Relaxed crystal structures

CuGe2N3 (Cmc21), relaxed in r2SCAN:
{"group": "Cmc2_1", "cell": {"a": 9.82, "b": 5.789, "c": 5.143}, "sites": [["Cu", "4a", 0, 0.0229, 0.01], ["Ge", "8b", 0.1737, 0.3447, 0.352], ["N", "4a", 0, 0.2386, 0.2834], ["N", "8b", 0.211, 0.3733, 0.7017]]}

Ba2SbN3 (Cmc21), relaxed in r2SCAN:
{"group": "Cmc2_1", "cell": {"a": 10.482, "b": 7.193, "c": 5.937}, "sites": [["Ba", "8b", 0.3366, 0.1491, 0.225], ["Sb", "4a", 0, 0.0892, 0.2537], ["N", "4a", 0, 0.3614, 0.3115], ["N", "8b", 0.1334, 0.0183, -0.0061]]}

Na2ReN3 (Cmc21), relaxed in r2SCAN:
{"group": "Cmc2_1", "cell": {"a": 10.823, "b": 6.408, "c": 5.517}, "sites": [["Na", "8b", 0.1639, 0.1622, 0], ["Re", "4a", 0, 0.3481, 0.5187], ["N", "4a", 0, 0.394, 0.8571], ["N", "8b", 0.1316, 0.2027, 0.4445]]}
